Relaxed crystal structures

LiZn5Sn5VN12 (Pc), relaxed in r2SCAN:
{"group": "Pn", "cell": {"a": 5.42, "b": 17.264, "c": 6.712, "beta": 90.02}, "sites": [["V", "2a", -0.0088, 0.9453, 0.1255], ["Li", "2a", -0.015, 0.9494, 0.6295], ["Sn", "2a", -0.0071, 0.1044, 0.3804], ["Zn", "2a", -0.0046, 0.102, 0.8759], ["Sn", "2a", -0.0001, 0.2747, 0.1245], ["Zn", "2a", -0.0009, 0.2728, 0.6245], ["Sn", "2a", 0.0003, 0.4449, 0.3749], ["Zn", "2a", -0.0001, 0.4432, 0.8751], ["Sn", "2a", 0.0004, 0.6146, 0.1257], ["Zn", "2a", 0, 0.6142, 0.6246], ["Sn", "2a", 0.0001, 0.7865, 0.3701], ["Zn", "2a", -0.0012, 0.7832, 0.8772], ["N", "2a", 0.3244, 0.9407, 0.129], ["N", "2a", 0.3862, 0.9544, 0.6269], ["N", "2a", 0.3761, 0.1034, 0.4045], ["N", "2a", 0.3733, 0.1014, 0.8508], ["N", "2a", 0.3821, 0.2711, 0.124], ["N", "2a", 0.3752, 0.2735, 0.6238], ["N", "2a", 0.382, 0.443, 0.3735], ["N", "2a", 0.3765, 0.4425, 0.8768], ["N", "2a", 0.3819, 0.6134, 0.1258], ["N", "2a", 0.3766, 0.6126, 0.6239], ["N", "2a", 0.3817, 0.7837, 0.3747], ["N", "2a", 0.3751, 0.7823, 0.8744]]}

Zn5CrSn5N12 (Pc), relaxed in r2SCAN:
{"group": "Pn", "cell": {"a": 5.431, "b": 17.059, "c": 6.757, "beta": 89.97}, "sites": [["Cr", "2a", -0.0154, 0.9432, 0.1239], ["Sn", "2a", -0.0115, 0.0995, 0.3788], ["Zn", "2a", -0.0088, 0.0984, 0.8747], ["Sn", "2a", -0.0008, 0.2725, 0.1246], ["Zn", "2a", -0.0009, 0.2701, 0.6236], ["Sn", "2a", 0.0004, 0.4441, 0.3751], ["Zn", "2a", 0.0001, 0.4426, 0.8745], ["Sn", "2a", 0.0004, 0.6154, 0.1257], ["Zn", "2a", 0.0003, 0.615, 0.6244], ["Sn", "2a", 0.0003, 0.7889, 0.3715], ["Zn", "2a", 0.0001, 0.7848, 0.8769], ["N", "2a", 0.299, 0.9314, 0.1307], ["N", "2a", 0.4011, 0.9571, 0.6225], ["N", "2a", 0.3684, 0.1024, 0.416], ["N", "2a", 0.3596, 0.0998, 0.8346], ["N", "2a", 0.381, 0.2686, 0.1242], ["N", "2a", 0.3752, 0.2714, 0.6249], ["N", "2a", 0.3819, 0.4422, 0.3735], ["N", "2a", 0.3768, 0.4418, 0.8767], ["N", "2a", 0.3817, 0.6143, 0.1255], ["N", "2a", 0.3769, 0.6132, 0.624], ["N", "2a", 0.38, 0.7854, 0.3752], ["N", "2a", 0.3749, 0.7849, 0.8729]]}

LiMg5Sn5VN12 (Pc), relaxed in r2SCAN:
{"group": "Pn", "cell": {"a": 5.413, "b": 17.431, "c": 6.849, "beta": 90.01}, "sites": [["V", "2a", -0.0085, 0.945, 0.1263], ["Li", "2a", -0.0169, 0.9492, 0.6274], ["Sn", "2a", -0.0081, 0.1026, 0.3791], ["Mg", "2a", -0.0099, 0.1008, 0.875], ["Sn", "2a", 0.0006, 0.2727, 0.1251], ["Mg", "2a", -0.002, 0.2727, 0.6245], ["Sn", "2a", 0.0013, 0.4433, 0.3735], ["Mg", "2a", -0.0015, 0.4433, 0.8749], ["Sn", "2a", 0.0014, 0.6134, 0.1257], ["Mg", "2a", -0.0017, 0.6145, 0.6236], ["Sn", "2a", 0.001, 0.7851, 0.3703], ["Mg", "2a", -0.003, 0.7843, 0.8782], ["N", "2a", 0.3249, 0.9416, 0.1238], ["N", "2a", 0.3874, 0.9557, 0.6313], ["N", "2a", 0.3758, 0.101, 0.4074], ["N", "2a", 0.3804, 0.1028, 0.8474], ["N", "2a", 0.3838, 0.2697, 0.1214], ["N", "2a", 0.3834, 0.2746, 0.6266], ["N", "2a", 0.3842, 0.4419, 0.3763], ["N", "2a", 0.3846, 0.4441, 0.873], ["N", "2a", 0.384, 0.6125, 0.122], ["N", "2a", 0.3848, 0.6146, 0.6263], ["N", "2a", 0.3834, 0.7834, 0.3777], ["N", "2a", 0.3833, 0.7843, 0.8722]]}

Mg7CrSn4N12 (Pmn21), relaxed in r2SCAN:
{"group": "Pmn2_1", "cell": {"a": 6.732, "b": 17.546, "c": 5.38}, "sites": [["Cr", "2a", 0, 0.0532, 0.4884], ["Mg", "2a", 0, 0.9487, -0.0154], ["Mg", "4b", 0.2445, 0.1003, -0.0132], ["Mg", "4b", 0.2497, 0.4434, -0.002], ["Mg", "4b", 0.2566, 0.7873, -0.0029], ["Sn", "2a", 0, 0.2716, 0.0007], ["Sn", "2a", 0, 0.6161, 0.0015], ["Sn", "2a", 0, 0.3863, 0.5011], ["Sn", "2a", 0, 0.7285, 0.5017], ["N", "4b", 0.2178, 0.0987, 0.3827], ["N", "4b", 0.2517, 0.4433, 0.385], ["N", "4b", 0.2492, 0.7861, 0.3842], ["N", "2a", 0, 0.959, 0.3812], ["N", "2a", 0, 0.2748, 0.3838], ["N", "2a", 0, 0.6163, 0.3857], ["N", "2a", 0, 0.0535, 0.8093], ["N", "2a", 0, 0.3838, 0.885], ["N", "2a", 0, 0.7292, 0.8866]]}

Zn7CrSn4N12 (Pmn21), relaxed in MS2:
{"group": "Pmn2_1", "cell": {"a": 6.645, "b": 17.069, "c": 5.389}, "sites": [["Cr", "2a", 0, 0.052, 0.4839], ["Zn", "2a", 0, 0.9461, -0.0127], ["Zn", "4b", 0.245, 0.0969, -0.0063], ["Zn", "4b", 0.2497, 0.4426, 0.0003], ["Zn", "4b", 0.2547, 0.7907, -0.0006], ["Sn", "2a", 0, 0.2679, 0.0009], ["Sn", "2a", 0, 0.6154, 0.0011], ["Sn", "2a", 0, 0.387, 0.5011], ["Sn", "2a", 0, 0.7327, 0.5011], ["N", "4b", 0.2238, 0.0978, 0.3731], ["N", "4b", 0.2516, 0.4458, 0.3754], ["N", "4b", 0.2499, 0.7914, 0.3741], ["N", "2a", 0, 0.9557, 0.3689], ["N", "2a", 0, 0.271, 0.3853], ["N", "2a", 0, 0.616, 0.3867], ["N", "2a", 0, 0.0519, 0.8059], ["N", "2a", 0, 0.3844, 0.886], ["N", "2a", 0, 0.7331, 0.8872]]}

Zn8CrSn3O2N10 (Pc), relaxed in r2SCAN:
{"group": "Pn", "cell": {"a": 6.587, "b": 17.041, "c": 5.357, "beta": 90.03}, "sites": [["Cr", "2a", 0.0001, 0.0525, 0.4849], ["Zn", "2a", 0.0004, 0.9456, -0.0116], ["Zn", "2a", 0.245, 0.0991, -0.0071], ["Zn", "2a", 0.7551, 0.0993, -0.0076], ["Zn", "2a", 0.2528, 0.4452, -0.0024], ["Zn", "2a", 0.7451, 0.4436, 0.0132], ["Zn", "2a", 0.2619, 0.7872, -0.0025], ["Zn", "2a", 0.7398, 0.7876, -0.0013], ["Sn", "2a", 0.0003, 0.2703, 0.0119], ["Sn", "2a", 0.0072, 0.6153, 0.0019], ["Zn", "2a", -0.0099, 0.386, 0.4955], ["Sn", "2a", -0.0002, 0.7319, 0.5022], ["N", "2a", 0.2234, 0.099, 0.375], ["N", "2a", 0.7768, 0.0994, 0.3746], ["O", "2a", 0.2533, 0.4434, 0.3852], ["N", "2a", 0.7505, 0.4468, 0.3826], ["N", "2a", 0.2521, 0.7874, 0.3744], ["N", "2a", 0.748, 0.7878, 0.3751], ["N", "2a", 0, 0.9557, 0.3715], ["N", "2a", 0.0024, 0.2763, 0.3882], ["N", "2a", -0.0016, 0.6153, 0.3863], ["N", "2a", 0, 0.0524, 0.8076], ["O", "2a", -0.0005, 0.3847, 0.8847], ["N", "2a", -0.0009, 0.7305, 0.886]]}

Zn7GaCrSn3ON11 (Pmn21), relaxed in MS2:
{"group": "Pmn2_1", "cell": {"a": 6.577, "b": 16.967, "c": 5.349}, "sites": [["Cr", "2a", 0, 0.0523, 0.484], ["Zn", "2a", 0, 0.9448, -0.0127], ["Zn", "4b", 0.2437, 0.0982, -0.0067], ["Zn", "4b", 0.2589, 0.4477, 0.0095], ["Zn", "4b", 0.2597, 0.7875, -0.002], ["Sn", "2a", 0, 0.2711, 0.0081], ["Sn", "2a", 0, 0.6148, 0.0008], ["Ga", "2a", 0, 0.388, 0.491], ["Sn", "2a", 0, 0.732, 0.504], ["N", "4b", 0.2238, 0.0994, 0.3738], ["N", "4b", 0.2401, 0.4425, 0.3823], ["N", "4b", 0.2529, 0.789, 0.374], ["N", "2a", 0, 0.9551, 0.3691], ["N", "2a", 0, 0.279, 0.3905], ["N", "2a", 0, 0.6152, 0.3895], ["N", "2a", 0, 0.0517, 0.8078], ["O", "2a", 0, 0.3853, 0.8606], ["N", "2a", 0, 0.7332, 0.8899]]}

Zn7InCrSn3ON11 (Pmn21), relaxed in MS2:
{"group": "Pmn2_1", "cell": {"a": 6.658, "b": 17.098, "c": 5.388}, "sites": [["Cr", "2a", 0, 0.0517, 0.4837], ["Zn", "2a", 0, 0.9464, -0.0126], ["Zn", "4b", 0.2456, 0.0966, -0.0066], ["Zn", "4b", 0.2605, 0.4449, 0.0065], ["Zn", "4b", 0.2542, 0.7909, -0.0017], ["Sn", "2a", 0, 0.2636, 0.0103], ["Sn", "2a", 0, 0.6149, -0.0009], ["In", "2a", 0, 0.3872, 0.4938], ["Sn", "2a", 0, 0.7331, 0.5029], ["N", "4b", 0.2236, 0.0969, 0.3727], ["N", "4b", 0.2575, 0.4475, 0.3749], ["N", "4b", 0.2492, 0.7913, 0.3728], ["N", "2a", 0, 0.9553, 0.3689], ["N", "2a", 0, 0.2679, 0.389], ["N", "2a", 0, 0.6172, 0.3852], ["N", "2a", 0, 0.0522, 0.806], ["O", "2a", 0, 0.3801, 0.897], ["N", "2a", 0, 0.7334, 0.8881]]}

Zn7InCrSn3ON11 (Pmn21), relaxed in r2SCAN:
{"group": "Pmn2_1", "cell": {"a": 6.664, "b": 17.118, "c": 5.391}, "sites": [["Cr", "2a", 0, 0.052, 0.484], ["Zn", "2a", 0, 0.9465, -0.0125], ["Zn", "4b", 0.2459, 0.0976, -0.0081], ["Zn", "4b", 0.2604, 0.4453, 0.0068], ["Zn", "4b", 0.2543, 0.7902, -0.0011], ["Sn", "2a", 0, 0.2643, 0.0097], ["Sn", "2a", 0, 0.6148, -0.0006], ["In", "2a", 0, 0.3872, 0.4934], ["Sn", "2a", 0, 0.7322, 0.5027], ["N", "4b", 0.2227, 0.0973, 0.3736], ["N", "4b", 0.2582, 0.4468, 0.376], ["N", "4b", 0.2491, 0.7895, 0.3746], ["N", "2a", 0, 0.9556, 0.3706], ["N", "2a", 0, 0.2684, 0.3858], ["N", "2a", 0, 0.6174, 0.3829], ["N", "2a", 0, 0.0526, 0.8056], ["O", "2a", 0, 0.3795, 0.8962], ["N", "2a", 0, 0.7319, 0.8854]]}

Zn7InCrSn3ON11 (Pm), relaxed in r2SCAN:
{"group": "Pm", "cell": {"a": 5.388, "b": 6.665, "c": 17.097, "beta": 90}, "sites": [["Cr", "1a", 0.4837, 0, 0.0528], ["Cr", "1b", 0.9842, 0.5, 0.9475], ["Zn", "1a", 0.9868, 0, 0.9468], ["Zn", "1b", 0.4861, 0.5, 0.0531], ["Zn", "2c", 0.9913, 0.247, 0.0989], ["Zn", "2c", 0.4924, 0.2541, 0.902], ["Zn", "2c", 0.0084, 0.2593, 0.4456], ["Zn", "2c", 0.4994, 0.2516, 0.5574], ["Zn", "2c", -0.0006, 0.2541, 0.7901], ["Zn", "2c", 0.5067, 0.2554, 0.208], ["In", "1a", 1.0053, 0, 0.2655], ["In", "1a", 0.5054, 0, 0.391], ["Sn", "1b", 0.5004, 0.5, 0.7323], ["Sn", "1a", 0.0017, 0, 0.6155], ["Sn", "1b", 0.5018, 0.5, 0.3858], ["Sn", "1b", 0.001, 0.5, 0.614], ["Sn", "1a", 0.501, 0, 0.7319], ["Sn", "1b", 0.0015, 0.5, 0.2682], ["N", "2c", 0.3727, 0.2229, 0.0987], ["N", "2c", 0.874, 0.2769, 0.9019], ["N", "2c", 0.3778, 0.2573, 0.4462], ["N", "2c", 0.8769, 0.2486, 0.5558], ["N", "2c", 0.3759, 0.2492, 0.7899], ["N", "2c", 0.8756, 0.2561, 0.2099], ["N", "1a", 0.3707, 0, 0.9567], ["N", "1b", 0.8698, 0.5, 0.0432], ["O", "1a", 0.4001, 0, 0.2708], ["N", "1b", 0.8824, 0.5, 0.7286], ["N", "1a", 0.3846, 0, 0.6164], ["N", "1b", 0.8848, 0.5, 0.384], ["N", "1a", 0.8045, 0, 0.0529], ["N", "1b", 0.3061, 0.5, 0.9476], ["O", "1a", 0.9013, 0, 0.3864], ["N", "1b", 0.3832, 0.5, 0.6172], ["N", "1a", 0.8846, 0, 0.7318], ["N", "1b", 0.3849, 0.5, 0.2692]]}
